Relaxed point defects in Sc2Zr5O13 (R3)

Each is one defect in a periodic cell, named by the atoms that it adds and removes. Nearby atoms may have rearranged, and its site needn't be the most stable one. Unless it was free, the lattice is the bulk crystal's, which may come from another functional.

O in place of one Zr atom (O53Sc8Zr19, charge -6), loosely relaxed in r2SCAN:
80
Lattice="-4.7847 -8.2874 0 -9.5695 0 0 0 -5.5249 -11.5804" pbc="T T T"
Sc -9.567 -5.522 -11.319
O -8.692 -12.922 -10.98
O -11.629 -10.886 -10.971
O -8.4 -9.343 -10.97
O -5.228 -11.803 -10.565
O -1.508 -6.941 -10.578
O -7.584 -6.108 -10.582
O -3.774 -9.718 -9.684
O -6.534 -8.428 -9.685
O -4.043 -6.702 -9.689
O -7.432 -11.345 -9.338
O -10.386 -9.058 -9.308
O -6.101 -4.468 -9.313
O -9.569 -5.533 -9.099
Zr -11.594 -10.739 -8.891
Zr -8.276 -9.454 -8.889
Zr -4.042 -4.676 -8.895
Zr -4.782 -8.288 -8.621
Zr -7.546 -5.788 -8.551
Zr -5.569 -11.936 -8.55
Zr -10.806 -7.149 -8.547
O -9.561 -11.054 -8.204
O -13.013 -12.063 -8.1
O -8.72 -7.565 -8.099
O -2.187 -5.236 -8.099
O -5.58 -10.003 -7.71
O -2.914 -8.103 -7.689
O -5.879 -6.756 -7.699
O -11.617 -10.496 -6.755
O -8.066 -9.555 -6.753
O -4.242 -4.824 -6.755
O -10.599 -6.895 -6.315
O -7.865 -5.731 -6.31
O -0.675 -3.944 -6.312
Sc -9.572 -11.049 -6.066
Zr -8.636 -7.727 -5.822
Zr -2.371 -5.231 -5.816
Zr -8.13 -3.621 -5.818
Sc -6.259 -10.094 -5.723
Sc -12.061 -8.667 -5.71
Sc -5.615 -6.109 -5.722
O -13.728 -10.025 -5.277
O -6.609 -7.962 -5.268
O -3.585 -6.877 -5.252
O -10.041 -9.219 -5.155
O -6.123 -4.077 -5.151
O -2.975 -3.267 -5.152
O -8.768 -7.508 -3.821
O -2.114 -5.228 -3.823
O -8.26 -3.838 -3.831
O -6.295 -10.061 -3.731
O -12.073 -8.746 -3.706
O -5.566 -6.096 -3.73
O -4.789 -2.752 -3.235
Zr -10.107 -9.005 -2.948
Zr -6.778 -7.698 -2.934
Zr -3.282 -6.851 -2.939
Zr -6.263 -4.254 -2.943
Zr -2.749 -3.298 -2.946
Zr -9.069 -2.017 -2.938
O -4.789 -8.286 -2.807
O -8.103 -9.263 -2.187
O -3.97 -4.914 -2.194
O -7.077 -2.43 -2.169
O -10.972 -7.3 -2.108
O -7.326 -5.844 -2.102
O -10.415 -3.412 -2.097
O -6.556 -7.905 -0.799
O -13.151 -6.94 -0.815
O -9.007 -1.709 -0.804
O -9.574 -5.525 -0.668
O -5.972 -4.151 -0.596
O -2.995 -3.104 -0.609
O -5.387 -1.038 -0.622
Sc -7.645 -5.736 -0.15
Sc -10.729 -7.103 -0.149
Zr -4.061 -4.978 -0.121
Sc -10.358 -3.742 -0.149
Zr -7.069 -2.274 -0.117
Zr -3.222 -1.029 -0.121

O in place of one Zr atom (O53Sc8Zr19, charge -5, atomic moments summing to 0.8 μB), loosely relaxed in r2SCAN:
80
Lattice="-4.7847 -8.2874 0 -9.5695 0 0 0 -5.5249 -11.5804" pbc="T T T"
Sc -9.57 -5.522 -11.319
O -8.787 -12.837 -10.99
O -11.51 -10.851 -10.983
O -8.423 -9.45 -10.977
O -5.233 -11.785 -10.591
O -1.523 -6.958 -10.604
O -7.563 -6.111 -10.611
O -3.741 -9.713 -9.702
O -6.545 -8.454 -9.697
O -4.062 -6.676 -9.701
O -7.417 -11.361 -9.33
O -10.379 -9.038 -9.293
O -6.122 -4.472 -9.292
O -9.569 -5.535 -9.136
Zr -11.572 -10.737 -8.892
Zr -8.283 -9.474 -8.887
Zr -4.054 -4.658 -8.898
Zr -4.783 -8.289 -8.627
Zr -5.565 -11.94 -8.547
Zr -10.807 -7.143 -8.544
Zr -7.552 -5.79 -8.548
O -9.56 -11.053 -8.193
O -13.018 -12.058 -8.115
O -8.715 -7.565 -8.112
O -2.189 -5.238 -8.112
O -5.568 -9.997 -7.71
O -2.928 -8.095 -7.691
O -5.882 -6.774 -7.694
O -11.62 -10.494 -6.748
O -8.064 -9.551 -6.743
O -4.24 -4.827 -6.746
O -10.599 -6.903 -6.326
O -7.861 -5.728 -6.323
O -0.677 -3.945 -6.323
Sc -9.569 -11.051 -6.052
Zr -8.637 -7.719 -5.842
Zr -2.365 -5.237 -5.843
Zr -8.138 -3.62 -5.845
Sc -6.258 -10.084 -5.714
Sc -12.067 -8.669 -5.709
Sc -5.605 -6.116 -5.715
O -13.739 -10.019 -5.256
O -6.601 -7.958 -5.242
O -3.585 -6.886 -5.227
O -10.048 -9.216 -5.145
O -6.127 -4.088 -5.147
O -2.963 -3.266 -5.146
O -8.262 -3.831 -3.855
O -8.764 -7.497 -3.847
O -2.109 -5.236 -3.848
O -6.305 -10.041 -3.691
O -12.09 -8.77 -3.679
O -5.545 -6.094 -3.695
O -4.785 -2.759 -3.22
Zr -10.08 -8.985 -2.968
Zr -6.304 -4.241 -2.968
Zr -2.733 -3.346 -2.965
Zr -6.788 -7.695 -2.94
Zr -3.278 -6.848 -2.947
Zr -9.065 -2.016 -2.95
O -4.791 -8.281 -2.707
O -8.126 -9.19 -2.158
O -3.9 -4.938 -2.163
O -10.94 -7.275 -2.131
O -7.378 -5.826 -2.12
O -10.394 -3.471 -2.117
O -7.121 -2.471 -2.141
O -13.059 -6.957 -0.76
O -9.575 -5.52 -0.779
O -9.065 -1.776 -0.753
O -6.589 -7.823 -0.745
O -5.941 -4.185 -0.601
O -2.98 -3.06 -0.622
O -5.431 -1.05 -0.625
Sc -10.89 -7.225 -0.156
Sc -7.476 -5.803 -0.151
Sc -10.377 -3.552 -0.151
Zr -4.01 -4.966 -0.108
Zr -7.084 -2.33 -0.104
Zr -3.263 -0.988 -0.109
